Relaxed structures from a DFT study of these cases:
- interstitial P in TiSi2 (Fddd)
- a neutral Si vacancy in TiSi2 (Fddd)
- P trapped at a vacancy of Si in TiSi2 (Fddd)
- a neutral Ti vacancy in TiSi2 (Fddd)
- P trapped at a vacancy of Ti in TiSi2 (Fddd)
- P migration by the interstitial mechanism in TiSi2 (Fddd); at rest P takes a site of Si and pushes that atom out, with a the shortest axis and c the longest

They can include metastable forms, forms that only their symmetry keeps from distorting, and reference structures, such as a clean host or a free molecule. Many lattices were held, and may come from another functional. Learned potentials proposed many of the starting structures, and made any amorphous part.

A supercell (1 P, 64 Si and 31 Ti atoms), relaxed in r2SCAN:
96
Lattice="0 8.2339 8.5237 0 -8.2339 8.5237 9.5627 -8.2339 0" pbc="T T T"
Ti 8.362 -6.129 2.091
Si 5.976 -4.835 2.128
Si 3.585 -3.412 2.14
Si 1.12 0.756 2.133
Si 8.409 -8.811 2.17
Ti 1.152 -2.084 2.189
Si 7.179 -6.827 4.232
Si 2.527 -1.456 4.221
Si 7.041 -9.682 4.299
Ti 4.821 -8.235 4.263
Si 4.799 -5.463 4.257
Ti 2.396 -4.164 4.266
Ti 7.17 -4.101 4.258
Si 0 -3.175 4.261
Si 4.792 -2.806 4.268
P 0.012 -0.912 4.256
Ti 4.742 -0.001 4.259
Si 2.386 1.412 4.29
Si 0.001 2.771 4.261
Ti 8.414 -10.315 6.331
Si 8.381 -13.098 6.392
Si 5.99 -8.932 6.415
Si 3.59 -7.519 6.387
Si 8.444 -7.481 6.388
Ti 1.214 -6.196 6.389
Ti 6 -6.193 6.386
Si 3.596 -4.853 6.4
Si 8.374 -4.828 6.379
Si 1.23 -3.421 6.412
Si 5.978 -3.398 6.394
Ti 3.573 -2.041 6.397
Ti 8.367 -2.049 6.388
Si 5.977 -0.719 6.384
Si 1.152 -0.579 6.353
Si 3.591 0.734 6.41
Ti 1.202 2.106 6.431
Si 1.197 4.849 6.397
Si 7.166 -13.677 8.506
Ti 9.561 -12.351 8.52
Ti 4.782 -12.332 8.522
Si 7.186 -10.99 8.504
Si 4.782 -9.576 8.523
Ti 2.38 -8.22 8.523
Ti 7.184 -8.22 8.523
Si 0 -6.908 8.495
Si 4.782 -6.899 8.523
Si 2.378 -5.457 8.528
Si 7.186 -5.457 8.517
Ti 4.782 -4.116 8.522
Si 2.392 -2.764 8.53
Si 7.172 -2.764 8.516
Si 0.007 -1.317 8.506
Si 4.782 -1.324 8.523
Si 9.557 -1.317 8.541
Ti 2.393 0.003 8.534
Ti 7.172 0.003 8.511
Si 0.001 1.325 8.549
Si 4.782 1.358 8.522
Si 2.399 2.791 8.539
Ti 0.004 4.117 8.524
Si 2.379 5.477 8.541
Si 8.367 -11.619 10.648
Ti 5.973 -10.297 10.646
Si 3.575 -8.933 10.63
Si 5.969 -4.853 10.645
Si 8.335 -3.424 10.633
Ti 5.992 -2.041 10.648
Si 5.971 0.735 10.635
Si 8.363 -8.955 10.65
Si 5.974 -7.519 10.659
Ti 3.563 -6.193 10.66
Ti 8.35 -6.196 10.657
Si 1.19 -4.827 10.666
Si 3.587 -3.398 10.652
Ti 1.197 -2.05 10.658
Si 3.587 -0.719 10.661
Si 1.196 0.704 10.668
Ti 3.58 2.059 10.658
Si 1.184 3.37 10.653
Si 7.164 -9.588 12.776
Si 7.158 -6.916 12.784
Si 4.766 -5.462 12.788
Ti 7.169 -4.163 12.779
Ti 2.394 -4.099 12.787
Si 0 -2.807 12.785
Si 4.775 -2.804 12.778
Si 2.4 -1.354 12.793
Ti 0.001 -0.047 12.785
Si 2.406 1.317 12.785
Si 0.001 2.603 12.784
Si 8.368 -7.529 14.901
Ti 5.984 -6.175 14.911
Si 3.589 -4.835 14.917
Si 5.98 -3.411 14.905
Ti 3.592 -2.063 14.924
Si 1.202 -0.721 14.919

A supercell (1 P, 64 Si and 31 Ti atoms), relaxed in r2SCAN:
96
Lattice="0 8.2339 8.5237 0 -8.2339 8.5237 9.5627 -8.2339 0" pbc="T T T"
Ti 8.395 -6.109 2.145
Si 5.981 -4.822 2.125
Si 3.585 -3.395 2.129
Si 1.152 0.739 2.111
Si 8.426 -8.853 2.182
Ti 1.173 -2.043 2.177
Si 7.061 -6.855 4.193
Si 4.786 -5.447 4.249
Ti 7.21 -4.118 4.247
Si 2.515 -1.415 4.234
P 0.005 2.969 4.229
Si 7.062 -9.653 4.311
Ti 4.814 -8.235 4.256
Ti 2.393 -4.128 4.258
Si 0.003 -3.016 4.275
Si 4.795 -2.793 4.256
Ti 4.76 -0.003 4.26
Si 2.488 1.368 4.256
Si 9.53 -8.704 4.509
Ti 1.15 2.063 6.305
Si 8.369 -13.088 6.397
Ti 8.391 -10.308 6.384
Si 5.958 -8.954 6.422
Si 3.583 -7.514 6.377
Si 8.353 -7.469 6.391
Ti 1.207 -6.192 6.378
Ti 6.004 -6.192 6.376
Si 3.6 -4.852 6.385
Si 8.349 -4.84 6.398
Si 1.22 -3.437 6.412
Si 5.984 -3.39 6.379
Ti 3.594 -2.066 6.396
Ti 8.371 -2.047 6.387
Si 5.989 -0.72 6.392
Si 3.593 0.706 6.406
Si 1.203 4.891 6.41
Si 1.262 -0.836 6.485
Si 7.173 -13.69 8.523
Ti 9.559 -12.36 8.53
Si 7.167 -11.005 8.51
Si 4.777 -9.583 8.526
Si 9.549 -9.563 8.548
Ti 2.386 -8.221 8.514
Ti 7.181 -8.229 8.52
Si 0.002 -6.904 8.506
Si 4.783 -6.903 8.512
Si 2.392 -5.471 8.503
Si 7.171 -5.448 8.527
Ti 4.786 -4.113 8.52
Ti 9.562 -4.113 8.517
Si 2.395 -2.78 8.542
Si 7.179 -2.765 8.518
Si 4.786 -1.324 8.525
Si 9.56 -1.313 8.536
Ti 2.391 0.002 8.534
Ti 7.184 0.002 8.527
Si 0.007 1.321 8.511
Si 4.776 1.36 8.513
Si 2.37 2.773 8.492
Ti 4.771 4.118 8.518
Si 2.382 5.474 8.542
Si 8.362 -11.562 10.629
Ti 5.979 -10.285 10.647
Si 3.589 -8.927 10.63
Ti 3.573 -6.18 10.642
Ti 8.363 -6.181 10.649
Si 1.228 -4.838 10.633
Si 8.36 -3.37 10.645
Si 5.947 0.723 10.616
Ti 3.577 2.074 10.634
Si 1.191 3.393 10.639
Si 8.359 -8.935 10.665
Si 5.981 -7.502 10.654
Si 5.974 -4.838 10.652
Si 3.595 -3.383 10.663
Ti 1.202 -2.043 10.662
Ti 5.994 -2.035 10.658
Si 3.583 -0.718 10.661
Si 1.199 0.725 10.655
Si 7.172 -9.575 12.783
Si 7.167 -6.887 12.784
Si 4.774 -5.45 12.779
Ti 2.358 -4.113 12.782
Ti 7.176 -4.122 12.783
Si 0.003 -2.786 12.782
Si 4.773 -2.788 12.783
Si 2.394 -1.335 12.791
Ti 0.003 0.011 12.783
Si 2.405 1.343 12.771
Si 0.001 2.725 12.779
Si 8.362 -7.518 14.91
Ti 5.974 -6.171 14.915
Si 3.573 -4.828 14.905
Si 5.968 -3.409 14.911
Ti 3.582 -2.06 14.921
Si 1.194 -0.712 14.912
